Relaxed crystal structures

Cs2LiMn(CN)6 (Fm-3m), relaxed in r2SCAN:
{"group": "Fm-3m", "cell": {"a": 10.624}, "sites": [["Cs", "8c", 0.25, 0.25, 0.25], ["Li", "4a", 0, 0, 0], ["Mn", "4b", 0.5, 0.5, 0.5], ["C", "24e", 0.3154, 0, 0], ["N", "24e", 0.2058, 0, 0]]}

Cs2LiRhI6 (Fm-3m), relaxed in r2SCAN:
{"group": "Fm-3m", "cell": {"a": 11.515}, "sites": [["Cs", "8c", 0.25, 0.25, 0.25], ["Rh", "4a", 0, 0, 0], ["Li", "4b", 0.5, 0.5, 0.5], ["I", "24e", 0.2358, 0, 0]]}

Rb2LiRhI6 (Fm-3m), relaxed in r2SCAN:
{"group": "Fm-3m", "cell": {"a": 11.395}, "sites": [["Rb", "8c", 0.25, 0.25, 0.25], ["Rh", "4a", 0, 0, 0], ["Li", "4b", 0.5, 0.5, 0.5], ["I", "24e", 0.2373, 0, 0]]}

Cs2CaGeBr6 (Fm-3m), relaxed in r2SCAN:
{"group": "Fm-3m", "cell": {"a": 11.291}, "sites": [["Cs", "8c", 0.25, 0.25, 0.25], ["Ge", "4a", 0, 0, 0], ["Ca", "4b", 0.5, 0.5, 0.5], ["Br", "24e", 0.2467, 0, 0]]}

Cs2ThBr6 (Fm-3m), relaxed in r2SCAN:
{"group": "Fm-3m", "cell": {"a": 11.325}, "sites": [["Cs", "8c", 0.25, 0.25, 0.25], ["Th", "4a", 0, 0, 0], ["Br", "24e", 0.2507, 0, 0]]}

Cs2AgGdBr6 (Fm-3m), relaxed in r2SCAN:
{"group": "Fm-3m", "cell": {"a": 11.314}, "sites": [["Cs", "8c", 0.25, 0.25, 0.25], ["Gd", "4a", 0, 0, 0], ["Ag", "4b", 0.5, 0.5, 0.5], ["Br", "24e", 0.2485, 0, 0]]}

Cs2AgGdBr6 (Fm-3m), relaxed in PBEsol:
{"group": "Fm-3m", "cell": {"a": 11.139}, "sites": [["Cs", "8c", 0.25, 0.25, 0.25], ["Gd", "4a", 0, 0, 0], ["Ag", "4b", 0.5, 0.5, 0.5], ["Br", "24e", 0.2498, 0, 0]]}
